Relaxed structures: amorphous SiO2/HfO2 with an oxide layer of 75% Nb and 25% V

Each slab has the added oxide between SiO2 below and HfO2 above. Learned potentials melted, quenched and relaxed it. DFT then relaxed only its middle, for up to 12 steps.

A slab (Hf24Nb6O116Si24V2), relaxed in r2SCAN:
172
Lattice="10.5 0 0 0 10.5 0 0 0 30" pbc="T T F"
O 2.17 0.05 5.315
O 4.675 0.869 5.34
O 9.89 1.242 5.274
O 7.197 1.579 5.517
O 4.207 8.718 5.677
O 5.341 3.475 5.795
Si 3.661 10.243 5.945
Si 0.76 0.581 5.968
Si 5.706 1.906 6.06
O 4.379 6.017 6.054
O 2.787 3.875 6.157
Si 8.631 1.666 6.268
Si 4.265 4.461 6.509
Si 4.683 7.5 6.667
O 0.191 9.733 6.674
O 0.354 4.46 6.825
O 1.183 1.843 6.893
O 8.65 3.185 6.857
O 6.298 7.531 6.929
Si 1.56 3.396 7.104
O 8.454 5.859 7.231
O 8.646 0.603 7.51
Si 9.352 4.511 7.46
O 3.704 10.429 7.57
O 5.608 1.663 7.677
Si 7.62 7.162 7.816
O 8.622 8.437 7.813
Si 9.533 9.768 7.817
O 3.813 7.754 8.023
O 4.452 4.374 8.134
Si 4.726 0.668 8.6
O 2.054 3.38 8.649
O 9.582 4.357 9.057
Si 3.171 4.431 9.214
O 2.474 5.903 9.286
O 7.169 6.814 9.319
O 10.284 9.842 9.264
Si 3.362 7.272 9.478
O 3.762 1.485 9.609
O 5.632 10.257 9.557
O 4.653 6.66 10.225
O 2.709 8.524 10.236
O 8.029 10.153 10.322
Si 6.195 6.375 10.529
Si 9.864 4.146 10.648
Si 6.628 0.293 10.743
O 6.597 1.923 10.749
O 3.479 3.878 10.725
O 6.354 4.774 10.745
Si 9.522 9.722 10.695
O 0.442 2.926 11.026
V 3.295 2.144 11.118
O 8.527 3.508 11.257
O 10.255 5.595 11.292
O 9.646 8.229 11.307
Si 6.945 3.4 11.398
O 1.987 0.899 11.62
O 10.056 0.338 11.752
O 6.507 7.364 11.78
Si 0.525 1.612 12.032
Si 10.381 6.997 12.126
Hf 2.449 9.113 12.124
O 6.245 10.06 12.13
O 4.355 1.785 12.208
O 1.398 7.5 12.355
Si 5.829 8.572 12.643
O 4.208 8.573 12.674
O 6.41 3.366 12.903
O 0.589 2.064 13.553
O 9.71 6.866 13.595
O 9.23 4.05 13.726
O 1.757 9.75 14.02
O 1.704 4.658 14.132
O 6.386 8.344 14.141
Si 6.081 4.039 14.314
O 6.553 5.593 14.356
Nb 0.061 3.628 14.703
O 4.538 3.879 14.753
Si 9.858 6.716 15.203
O 6.988 3.294 15.44
Hf 2.977 4.8 15.534
Nb 6.558 7.068 15.523
O 5.25 1.009 15.602
O 4.404 6.42 15.667
O 10.295 5.308 15.817
O 8.402 7.196 15.797
O 0.541 7.729 15.759
Nb 1.502 9.394 15.771
O 9.877 2.532 16.228
O 3.2 8.658 16.232
O 10.48 10.333 16.303
O 2.092 3.22 16.431
O 7.832 0.747 16.633
Nb 6.452 1.957 16.628
O 5.703 8.492 16.628
O 2.662 0.624 16.857
Hf 4.496 10.151 16.901
O 2.434 6.22 17.214
Nb 9.619 1.136 17.403
O 6.109 6.177 17.45
Nb 4.337 7.16 17.462
Si 2.226 2.074 17.58
V 0.992 7.004 18.056
O 5.496 0.862 18.157
O 6.178 3.264 18.164
O 1.26 8.693 18.217
O 0.842 1.617 18.347
O 9.842 6.647 18.256
O 4.156 8.867 18.586
O 3.245 2.705 18.664
O 8.571 2.026 18.773
O 9.576 10.112 19.034
O 4.314 6.136 19.14
Hf 6.261 5.01 19.303
O 1.317 6.484 19.654
Hf 6.508 1.72 19.762
O 7.685 6.246 19.935
Hf 1.07 9.948 20.015
O 6.564 9.897 19.979
O 2.684 0.547 20.214
O 7.452 3.582 20.329
Hf 9.574 6.351 20.321
Hf 4.322 9.705 20.453
Hf 9.24 2.705 20.6
Hf 3.415 3.008 20.63
Hf 8.421 9.824 20.619
O 2.412 8.514 20.7
O 5.039 4.241 20.819
Hf 3.157 6.574 20.755
O 4.997 1.268 21.011
O 10.119 4.511 20.963
O 2.461 4.63 20.964
O 10.008 8.249 20.966
O 10.49 0.972 21.066
O 7.91 1.18 21.123
O 4.88 7.901 21.146
O 3.835 2.798 22.7
O 9.086 2.792 22.696
O 3.828 6.307 22.704
O 9.079 6.302 22.697
O 3.826 9.805 22.701
O 9.076 9.802 22.695
O 1.113 2.799 22.889
O 6.362 2.8 22.888
O 1.106 6.301 22.896
O 6.354 6.302 22.898
O 1.104 9.802 22.895
O 6.354 9.801 22.897
Hf 5.241 1.052 23.184
Hf 10.491 1.051 23.181
Hf 5.246 4.549 23.185
Hf 10.497 4.547 23.18
Hf 5.239 8.053 23.189
Hf 10.491 8.052 23.181
Hf 2.578 2.799 24.283
Hf 7.83 2.796 24.28
Hf 2.577 6.302 24.286
Hf 7.829 6.299 24.282
Hf 2.574 9.803 24.285
Hf 7.827 9.8 24.282
O 9.124 4.546 24.648
O 9.12 1.046 24.654
O 1.427 1.055 24.71
O 3.869 1.052 24.658
O 6.679 1.053 24.709
O 1.433 4.549 24.709
O 6.685 4.548 24.709
O 3.873 4.55 24.654
O 1.427 8.052 24.709
O 3.868 8.057 24.661
O 6.68 8.051 24.712
O 9.12 8.052 24.652

A slab (Hf24Nb6O116Si24V2), relaxed in r2SCAN:
172
Lattice="10.5 0 0 0 10.5 0 0 0 30" pbc="T T F"
O 2.688 8.373 5.277
O 5.634 8.903 5.316
O 8.114 7.74 5.374
O 8.917 5.226 5.609
O 0.233 7.231 5.598
O 9.83 2.774 5.821
O 2.514 5.866 5.947
O 7.098 3.295 6.025
Si 9.237 6.753 6.037
Si 4.132 8.754 5.979
O 1.936 1.716 6.097
Si 1.753 7.309 6.124
Si 7.04 8.724 6.121
O 4.581 2.198 6.286
Si 8.638 3.799 6.322
O 4.945 4.82 6.267
O 7.721 10.191 6.34
Si 0.407 1.832 6.648
O 3.812 10.216 6.586
O 10.269 0.332 6.693
Si 5.612 3.394 6.69
Si 3.354 1.25 6.798
Si 3.883 5.871 6.842
O 4.424 7.41 6.867
Si 8.854 0.055 7.452
O 6.888 8.104 7.642
O 9.16 6.843 7.66
O 1.863 7.658 7.744
O 8.757 3.938 7.949
O 0.353 2.418 8.187
O 8.46 1.379 8.302
O 5.71 3.415 8.295
O 3.043 1.366 8.366
O 3.432 5.638 8.397
Si 8.254 7.881 8.514
O 9.001 9.326 8.497
Si 9.342 2.672 8.78
Si 2.546 6.866 9.022
O 1.271 6.177 9.778
Si 3.003 1.619 9.926
Si 5.55 3.168 9.914
O 7.824 7.579 10.024
O 3.447 7.647 10.085
O 4.018 2.822 10.283
O 9.546 2.993 10.339
O 6.421 1.891 10.428
O 1.569 2.091 10.419
O 3.377 0.204 10.621
O 5.968 4.373 10.929
O 7.273 10.063 11.088
Si 0.442 2.911 11.182
Si 7.054 8.453 11.193
O 5.519 8.117 11.252
Si 1.093 5.94 11.368
Si 6.57 0.884 11.686
O 0.972 4.331 11.696
O 10.054 6.447 11.721
Si 3.931 7.424 11.672
O 2.344 6.628 12.107
Si 3.708 10.342 12.16
O 5.168 0.516 12.448
O 0.1 1.909 12.416
Si 5.979 5.097 12.386
O 4.775 6.16 12.43
O 7.968 8.038 12.493
O 7.557 5.519 12.621
Si 8.743 6.634 12.641
O 3.568 8.791 12.587
O 7.491 1.602 12.844
O 2.537 0.582 13.049
O 0.245 9.231 13.428
Nb 0.814 0.909 13.802
O 5.673 4.174 13.779
O 9.494 6.743 14.138
Si 8 1.308 14.342
O 9.496 0.735 14.428
V 0.092 8.036 14.532
O 1.233 2.496 14.72
O 1.719 7.557 14.94
O 7.039 0.226 15.061
O 7.985 2.688 15.314
O 3.221 4.051 15.416
Nb 4.992 3.784 15.5
O 1.637 10.432 15.521
O 4.997 2.014 15.93
Nb 2.624 8.989 15.917
O 9.929 8.732 16.012
O 4.426 9.472 16.066
Nb 1.538 3.364 16.372
Hf 5.893 0.227 16.606
O 10.126 3.515 16.676
V 8.524 2.961 17.005
O 9.473 1.052 17.05
O 5.429 4.906 17.081
O 7.366 9.209 17.318
O 7.878 4.508 17.439
O 1.799 4.954 17.375
Nb 9.23 9.844 17.381
O 7.059 1.738 17.476
O 1.903 2.02 17.53
O 2.091 8.535 17.564
Nb 6.5 5.318 18.623
O 5.606 7.063 18.789
O 10.455 9.467 18.818
O 5.613 10.448 18.907
O 8.771 2.735 18.992
O 8.032 6.781 19.174
O 3.383 3.421 19.263
O 6.205 3.494 19.322
Hf 2.079 5.165 19.295
O 3.089 6.926 19.299
Hf 6.918 8.59 19.317
O 8.216 10.335 19.312
Hf 7.045 1.579 19.486
O 2.709 10.415 19.45
Hf 1.982 1.855 19.57
O 0.58 6.535 19.62
Hf 1.729 8.477 19.58
O 0.872 3.685 19.983
O 0.326 1.32 20.587
O 5.706 5.351 20.605
Hf 9.617 3.157 20.719
Hf 9.449 6.866 20.693
Hf 4.46 6.953 20.732
Hf 4.355 10.406 20.677
Hf 4.658 3.486 20.778
O 5.573 8.702 20.832
Hf 9.66 10.199 20.755
O 5.57 1.596 20.908
O 8.237 8.542 21.116
O 0.32 8.592 21.105
O 8.32 1.565 21.245
O 3.132 1.702 21.239
O 8.777 5.005 21.158
O 3.19 5.136 21.214
O 3.082 8.612 21.221
O 4.286 3.347 22.865
O 9.537 3.339 22.867
O 4.292 6.839 22.865
O 9.541 6.842 22.864
O 4.291 10.337 22.868
O 9.54 10.339 22.867
O 1.761 3.34 23.062
O 7.011 3.34 23.061
O 1.767 6.842 23.056
O 7.016 6.841 23.064
O 1.764 10.341 23.062
O 7.015 10.339 23.058
Hf 2.88 5.091 23.349
Hf 2.877 1.591 23.351
Hf 8.129 1.59 23.351
Hf 8.128 5.09 23.35
Hf 2.884 8.591 23.351
Hf 8.133 8.591 23.352
Hf 5.541 3.34 24.448
Hf 0.298 6.84 24.446
Hf 5.548 10.338 24.449
Hf 0.291 3.339 24.451
Hf 5.545 6.84 24.451
Hf 0.295 10.338 24.45
O 4.251 1.596 24.82
O 9.5 1.591 24.824
O 4.248 5.093 24.825
O 9.501 5.093 24.821
O 4.256 8.589 24.825
O 9.507 8.592 24.824
O 1.441 1.589 24.878
O 6.691 1.589 24.874
O 1.442 5.091 24.872
O 6.69 5.089 24.875
O 1.448 8.589 24.874
O 6.697 8.592 24.876

A slab (Hf24Nb6O116Si24V2), relaxed in r2SCAN:
172
Lattice="10.5 0 0 0 10.5 0 0 0 30" pbc="T T F"
O 8.064 9.692 5.283
O 6.904 7.275 5.524
O 8.141 2.042 5.724
O 1.685 6.778 5.794
O 9.667 7.594 5.799
O 1.143 9.414 5.788
O 4.306 6.373 5.921
Si 8.178 8.204 5.988
O 1.596 1.596 6.102
O 2.412 4.269 6.162
Si 8.206 0.493 6.278
Si 0.683 7.931 6.322
Si 2.838 5.842 6.448
O 10.346 3.455 6.477
Si 5.647 7.048 6.577
Si 0.858 0.258 6.67
Si 1.409 3.101 6.735
O 9.749 0.4 6.792
Si 8.802 3.103 6.801
O 8.108 4.556 6.976
O 5.395 8.51 7.306
O 6.993 0.261 7.373
O 7.948 8.412 7.609
O 6.148 6.028 7.725
O 2.857 6.079 8.042
O 0.767 7.976 7.952
Si 6.639 9.309 8.041
O 8.52 2.298 8.197
O 1.36 10.481 8.193
O 1.627 2.932 8.322
Si 7.375 5.182 8.293
Si 0.899 9.18 9.043
O 8.552 6.092 9.118
O 6.852 3.969 9.227
Si 7.663 2.607 9.578
Si 2.304 5.817 9.571
O 6.419 9.293 9.608
O 9.968 8.691 9.742
O 0.68 6.163 9.776
Si 1.738 2.962 9.944
Si 9.716 6.903 9.941
O 6.833 1.286 9.967
O 2.651 4.307 10.092
O 1.999 9.308 10.253
O 2.197 1.484 10.442
O 3.221 6.772 10.463
Si 6.82 10.372 10.754
O 0.47 3.293 10.911
O 8.366 3.005 10.956
Si 1.737 0.118 11.238
O 9.292 7.368 11.435
O 8.179 9.871 11.457
O 0.14 10.396 11.455
Si 9.588 9.069 11.632
O 5.521 6.056 11.682
Si 4.026 6.716 11.856
O 5.684 10.368 11.877
O 4.282 8.27 12.263
Si 8.095 3.436 12.495
Si 0.453 3.516 12.535
O 7.79 5.045 12.551
O 2.477 0.226 12.68
Si 6.584 6.082 12.913
O 3.253 5.965 13.014
O 1.781 2.746 13.144
O 0.675 5.004 13.068
O 6.899 2.582 13.172
O 9.527 3.033 13.152
O 6.77 7.742 13.24
O 9.968 8.814 13.251
O 4.327 1.96 13.423
Nb 5.513 9.17 13.367
Si 2.771 1.532 13.631
Si 5.791 1.864 14.124
O 5.985 5.56 14.3
O 6.092 0.277 14.362
Hf 2.129 5.126 14.418
O 4.102 8.988 14.733
O 3.807 4.124 15.011
V 9.9 8.546 14.959
O 9.366 6.899 15.121
O 2.53 1.312 15.209
O 8.636 9.688 15.249
O 2.18 6.847 15.469
O 0.976 9.275 15.47
O 5.815 2.655 15.594
V 3.407 7.952 15.944
O 1.431 3.86 15.95
Nb 5.22 5.167 16.037
O 4.74 6.99 16.352
O 8.702 3.113 16.571
Hf 3.228 2.884 16.728
Nb 1.503 0.077 16.806
O 0.208 1.326 16.784
O 6.932 4.996 16.907
O 7.043 7.95 16.85
Hf 8.552 6.391 17.013
O 7.331 0.752 17.089
O 9.632 8.316 17.072
Nb 8.062 9.397 17.124
Nb 7.076 2.559 17.185
O 3.052 8.865 17.319
Hf 0.083 3.355 17.404
O 4.084 4.629 17.372
O 3.131 0.851 17.492
O 10.062 5.313 17.829
O 5.051 2.562 18.143
O 1.959 3.067 18.281
O 1.098 10.035 18.621
O 8.364 6.806 18.986
O 8.538 9.592 19.023
O 5.558 9.969 18.983
O 7.308 2.837 19.056
O 1.778 6.327 19.229
Hf 3.636 10.057 19.165
O 10.186 2.827 19.357
O 5.138 6.29 19.537
Hf 10.386 6.115 19.837
Nb 5.031 2.82 20.008
O 3.542 1.447 20.123
Hf 10.308 10.005 20.183
Hf 1.78 2.829 20.275
O 3.579 4.016 20.328
Hf 6.958 6.22 20.306
Hf 3.344 6.463 20.338
O 3.369 8.435 20.258
Hf 7.022 10.032 20.344
Hf 8.565 2.902 20.597
O 8.767 4.911 20.591
O 8.744 0.811 20.718
O 0.057 8.057 20.715
O 0.913 1.052 20.888
O 6.07 1.301 20.879
O 6.158 4.294 20.866
O 0.872 4.58 20.898
O 6.554 8.136 20.903
O 2.171 2.842 22.48
O 7.427 2.838 22.489
O 2.175 6.337 22.48
O 7.426 6.332 22.485
O 2.171 9.835 22.48
O 7.42 9.841 22.487
O 4.896 2.838 22.674
O 10.147 2.842 22.685
O 4.899 6.338 22.682
O 10.148 6.341 22.677
O 4.895 9.84 22.682
O 10.141 9.838 22.672
Hf 0.757 1.088 22.96
Hf 6.011 1.09 22.972
Hf 0.762 4.592 22.966
Hf 6.013 4.587 22.968
Hf 0.761 8.091 22.962
Hf 6.009 8.089 22.968
Hf 3.423 2.837 24.064
Hf 8.675 2.839 24.075
Hf 3.423 6.337 24.068
Hf 8.676 6.338 24.07
Hf 3.42 9.838 24.067
Hf 8.674 9.837 24.069
O 2.124 1.088 24.433
O 7.377 1.092 24.448
O 2.126 4.593 24.443
O 7.378 4.588 24.447
O 2.128 8.09 24.437
O 7.38 8.088 24.439
O 4.566 1.092 24.493
O 9.819 1.084 24.488
O 4.568 4.584 24.488
O 9.821 4.593 24.493
O 4.569 8.087 24.493
O 9.822 8.091 24.49

A slab (Hf24Nb6O116Si24V2), relaxed in r2SCAN:
172
Lattice="10.5 0 0 0 10.5 0 0 0 30" pbc="T T F"
O 3.106 8.949 5.229
O 0.48 10.253 5.258
O 5.95 8.423 5.38
O 4.925 0.256 5.71
O 8.492 9.428 5.817
Si 4.584 9.181 5.907
O 8.967 1.576 5.959
Si 1.683 9.349 5.952
Si 9.61 0.079 6.137
O 7.892 6.78 6.055
Si 7.364 8.308 6.225
O 0.907 7.991 6.346
O 6.48 2.259 6.473
O 8.209 4.13 6.649
O 10.202 5.732 6.768
Si 5.309 1.259 6.914
Si 8.014 2.541 6.881
Si 8.597 5.654 6.999
O 3.987 2.076 7.282
O 2.145 10.183 7.264
Si 0.682 6.831 7.424
O 4.511 8.769 7.501
O 10.131 0.107 7.694
O 2.105 6.207 7.796
O 7.072 8.589 7.808
O 5.833 0.377 8.177
O 1.533 2.036 8.242
Si 1.116 0.447 8.257
Si 5.747 9.278 8.447
O 8.243 2.182 8.453
Si 3.064 2.583 8.48
O 3.358 4.165 8.548
O 8.265 6.064 8.549
O 0.012 7.313 8.829
Si 2.675 5.5 9.115
Si 9.169 6.852 9.696
O 1.287 0.043 9.795
O 3.784 1.825 9.788
O 5.431 8.549 9.806
Si 7.989 2.19 10.027
O 1.422 4.926 10.004
O 3.363 6.604 10.071
O 6.45 1.831 10.32
O 9.03 1.095 10.572
O 8.677 8.168 10.555
Si 4.996 1.421 10.822
O 8.288 3.584 10.759
O 9.283 5.879 10.997
O 1.876 8.636 11.304
Si 2.783 7.314 11.442
Si 5.234 8.791 11.38
Si 1.481 10.207 11.351
O 4.969 10.381 11.364
Si 1.498 4.696 11.606
Si 9.071 4.499 11.831
O 2.551 3.532 11.909
O 6.504 8.1 12.018
Si 9.232 0.565 12.082
O 2.412 0.817 12.139
O 0.121 4.083 12.125
O 4.087 7.938 12.147
Si 8.062 8.424 12.059
O 4.693 2.214 12.196
O 1.995 6.13 12.241
O 0.11 10.247 12.176
O 8.075 10.005 12.381
Si 3.137 2.208 12.591
O 9.166 1.785 13.098
O 8.459 4.387 13.335
O 8.529 7.649 13.424
O 3.205 2.486 14.204
Nb 9.282 2.997 14.577
O 6.063 7.647 14.591
O 0.582 2.902 14.816
Si 7.698 7.854 14.835
O 7.989 9.309 15.457
O 4.367 9.879 15.57
O 8.571 1.716 15.701
V 2.304 2.694 15.65
O 1.846 1.003 15.945
Nb 4.758 8.136 15.859
O 8.041 6.727 15.953
O 1.97 4.43 16.128
O 9.04 4.249 16.162
O 3.246 6.957 16.3
O 0.136 6.624 16.477
Hf 8.102 0.169 16.85
O 3.53 2.652 16.924
O 6.246 0.588 17.009
Nb 1.82 5.987 17.15
Nb 9.089 5.741 17.175
O 5.912 8.226 17.233
Hf 4.303 0.57 17.331
O 10.127 9.492 17.324
Nb 1.095 0.15 17.53
O 2.737 9.455 17.494
O 6.487 3.562 17.642
O 10.492 1.644 17.875
O 0.221 4.989 18.355
O 2.565 1.167 18.687
O 2.704 5.195 18.682
O 8.383 4.725 18.847
O 8.28 7.206 18.766
O 1.274 7.369 18.778
O 5.017 1.944 18.936
O 8.058 9.834 18.855
O 8.056 2.114 19.043
O 4.785 9.883 18.995
V 6.453 3.137 19.16
Hf 9.875 3.145 19.205
Hf 3.287 3.202 19.25
O 4.604 7.421 19.248
Hf 6.445 8.365 19.263
Hf 9.928 8.487 19.317
Hf 2.922 8.594 19.416
O 5.012 4.341 19.545
O 1.03 9.885 19.46
O 1.326 3.071 19.787
Hf 1.236 5.613 20.345
Nb 8.245 5.751 20.507
Hf 4.868 0.634 20.637
Hf 8.201 0.588 20.569
Hf 1.508 1.065 20.648
Hf 4.483 5.946 20.621
O 9.981 6.82 20.6
O 9.996 1.587 20.659
O 6.579 6.79 20.655
O 2.718 7.022 20.822
O 6.523 1.661 20.942
O 7.06 4.236 20.872
O 3.323 1.952 20.962
O 9.914 4.388 20.959
O 2.981 4.508 21.037
O 9.57 9.447 20.99
O 6.474 9.558 20.96
O 3.064 9.821 21.009
O 1.256 0.278 22.644
O 4.757 0.277 22.647
O 8.257 0.279 22.647
O 8.261 5.53 22.65
O 1.258 5.53 22.653
O 4.757 5.525 22.65
O 1.261 3.002 22.842
O 4.76 2.999 22.844
O 8.261 3.002 22.847
O 4.761 8.249 22.842
O 1.26 8.25 22.845
O 8.259 8.25 22.844
Hf 3.011 4.116 23.133
Hf 6.51 4.114 23.132
Hf 10.01 4.117 23.135
Hf 3.011 9.363 23.127
Hf 6.511 9.365 23.131
Hf 10.009 9.365 23.128
Hf 1.26 1.527 24.23
Hf 4.759 1.527 24.233
Hf 8.26 1.527 24.233
Hf 1.259 6.779 24.238
Hf 4.759 6.778 24.234
Hf 8.259 6.779 24.234
O 3.009 0.231 24.598
O 6.51 0.231 24.605
O 10.009 0.232 24.6
O 3.011 5.482 24.606
O 6.51 5.482 24.603
O 10.009 5.484 24.608
O 3.01 2.673 24.658
O 6.508 2.672 24.659
O 10.012 2.672 24.657
O 3.011 7.924 24.658
O 6.508 7.923 24.658
O 10.009 7.926 24.657

A slab (Hf24Nb6O116Si24V2), relaxed in r2SCAN:
172
Lattice="10.5 0 0 0 10.5 0 0 0 30" pbc="T T F"
O 5.563 3.87 5.234
O 8.309 4.967 5.248
O 2.836 3.386 5.468
O 0.028 6.51 5.507
O 0.514 9.245 5.623
O 0.252 3.848 5.731
O 1.137 1.319 5.926
Si 7.028 4.199 5.936
Si 9.777 5.136 5.97
O 6.629 0.207 6.128
O 9.182 0.542 6.147
O 7.637 2.713 6.144
Si 4.324 3.213 6.11
O 4.456 1.588 6.239
Si 1.472 2.885 6.204
Si 0.607 7.782 6.338
O 4.326 9.26 6.287
Si 0.201 0.11 6.459
Si 7.81 1.194 6.644
Si 5.103 0.162 6.68
O 2.194 7.564 6.656
O 6.644 5.121 7.231
Si 3.623 8.075 7.226
O 4.559 6.758 7.44
O 4.365 4.037 7.532
O 9.522 5.233 7.557
O 10.154 7.907 7.661
O 1.792 2.909 7.796
Si 5.218 5.362 7.999
O 0.399 10.289 8.08
O 7.838 1.337 8.245
O 5.194 0.178 8.288
O 3.38 8.829 8.652
Si 10.381 8.952 8.893
Si 9.49 4.83 9.097
O 8.244 3.819 9.248
Si 1.733 3.314 9.35
Si 4.466 9.762 9.399
Si 7.857 2.279 9.548
O 0.376 4.15 9.553
O 5.164 5.537 9.606
O 3.022 4.178 9.8
O 9.085 9.384 9.799
O 9.354 6.132 10.036
O 0.74 8.046 9.981
O 6.375 2.241 10.195
O 5.454 8.753 10.204
O 1.599 2.03 10.357
O 3.818 0.27 10.466
O 8.919 1.815 10.687
Si 4.151 4.91 10.731
Si 10.415 6.975 10.943
Si 8.882 9.303 11.433
Si 6.017 2.708 11.712
O 5.152 4.047 11.654
O 3.367 5.856 11.825
O 0.827 5.953 11.776
Si 5.848 8.775 11.77
O 7.316 9.446 11.833
O 9.495 7.882 11.931
Si 1.758 2.159 11.963
Si 4.045 0.457 12.057
O 2.389 3.609 12.238
O 9.639 10.491 12.217
O 5.111 1.592 12.418
O 7.401 2.818 12.538
O 5.87 7.319 12.472
O 2.606 0.938 12.61
Nb 9.054 1.796 12.602
Si 2.036 5.188 12.556
O 4.702 9.584 12.607
O 0.404 2.259 12.846
O 7.179 5.281 13.769
O 8.272 0.848 14.127
O 9.336 3.593 14.148
O 1.607 5.068 14.102
V 6.384 6.801 14.069
O 7.573 7.8 14.682
Si 8.178 4.507 14.8
Hf 0.81 3.528 15.165
O 5.237 6.715 15.285
V 8.97 0.687 15.676
O 10.38 1.594 15.699
O 8.868 5.586 15.815
O 2.633 2.906 15.901
O 7.241 3.69 15.866
O 9.167 9.573 16.117
Hf 8.446 7.578 16.566
O 7.581 1.164 16.708
O 0.776 4.237 16.947
O 0.015 7.2 16.868
O 3.497 5.487 17.11
O 6.712 8.774 17.255
O 7.054 6.256 17.428
Hf 5.009 6.701 17.449
Nb 2.714 3.808 17.522
Nb 7.856 4.317 17.571
O 9.174 3.035 17.941
O 3.934 8.287 17.984
Nb 6.992 10.443 17.982
O 4.194 3.36 18.546
Nb 0.113 6.913 18.634
O 9.047 8.164 18.596
O 5.492 0.552 18.794
O 6.617 3.857 18.753
O 9.218 5.434 18.894
O 1.768 2.648 19.016
O 1.313 5.266 19.195
O 2.257 10.371 19.194
O 8.332 0.153 19.347
Hf 10.482 3.576 19.377
O 5.073 5.974 19.394
O 1.667 7.703 19.444
Nb 3.267 8.845 19.635
O 5.204 8.849 20.224
Hf 5.158 3.682 20.264
O 8.684 3.467 20.504
Hf 2.035 1.262 20.594
Hf 8.759 8.826 20.559
O 0.08 1.924 20.696
O 10.033 7.166 20.698
O 3.901 2.083 20.806
Hf 5.294 0.464 20.887
O 6.516 2.115 20.87
Hf 8.617 5.528 20.934
O 7.413 7.317 20.907
Hf 8.558 1.495 21.01
Hf 1.905 6.064 20.973
Hf 5.418 6.911 21.071
O 3.375 7.478 21.174
O 3.475 4.81 21.338
O 0.093 4.81 21.413
O 6.629 4.944 21.401
O 10.103 9.984 21.403
O 3.375 10.169 21.373
O 7.156 10.113 21.457
O 1.673 0.822 23.032
O 5.178 0.819 23.032
O 8.676 0.823 23.033
O 1.682 6.072 23.046
O 5.181 6.071 23.046
O 8.684 6.076 23.052
O 1.677 3.545 23.237
O 5.18 3.544 23.234
O 8.679 3.548 23.241
O 1.682 8.792 23.229
O 5.18 8.79 23.23
O 8.681 8.795 23.238
Hf 3.429 4.66 23.526
Hf 6.929 4.662 23.531
Hf 10.43 4.663 23.533
Hf 3.43 9.908 23.512
Hf 6.929 9.908 23.516
Hf 10.431 9.91 23.514
Hf 1.676 2.07 24.62
Hf 5.178 2.07 24.619
Hf 8.677 2.07 24.622
Hf 1.683 7.325 24.627
Hf 5.18 7.324 24.628
Hf 8.683 7.327 24.634
O 3.428 0.777 24.984
O 6.926 0.775 24.988
O 10.425 0.775 24.989
O 3.427 3.218 25.049
O 3.433 6.029 25.001
O 6.931 6.029 25.006
O 10.438 6.029 25.009
O 3.431 8.474 25.048
O 6.929 8.472 25.049
O 10.434 8.473 25.048
O 6.926 3.217 25.053
O 10.427 3.217 25.055
